Relaxed crystal structures

Sr2GdTaO6 (P21/c), relaxed in r2SCAN+rVV10:
{"group": "P2_1/c", "cell": {"a": 5.816, "b": 5.914, "c": 10.091, "beta": 124.97}, "sites": [["Sr", "4e", 0.259, 0.0401, 0.7495], ["Gd", "2a", 0, 0, 0], ["Ta", "2d", 0.5, 0, 0.5], ["O", "4e", 0.1808, 0.0278, 0.2677], ["O", "4e", 0.2693, 0.6925, 0.0438], ["O", "4e", 0.3596, 0.225, 0.0485]]}

BaSrNi2O6 (P-6m2), relaxed in r2SCAN+rVV10:
{"group": "P-6m2", "cell": {"a": 5.496, "c": 4.742}, "sites": [["Sr", "1c", "1/3", "2/3", 0], ["Ba", "1f", "2/3", "1/3", 0.5], ["Ni", "2g", 0, 0, 0.2502], ["O", "3j", 0.8493, 0.1507, 0], ["O", "3k", 0.1515, 0.8485, 0.5]]}

SrNiO3 (Pnma), relaxed in r2SCAN+rVV10:
{"group": "Pnma", "cell": {"a": 4.814, "b": 5.369, "c": 9.171}, "sites": [["Sr", "4c", 0.2474, 0.25, 0.0842], ["Ni", "4c", 0.0904, 0.25, 0.7499], ["O", "4c", 0.3439, 0.25, 0.5949], ["O", "8d", 0.1571, 0.5208, 0.3276]]}
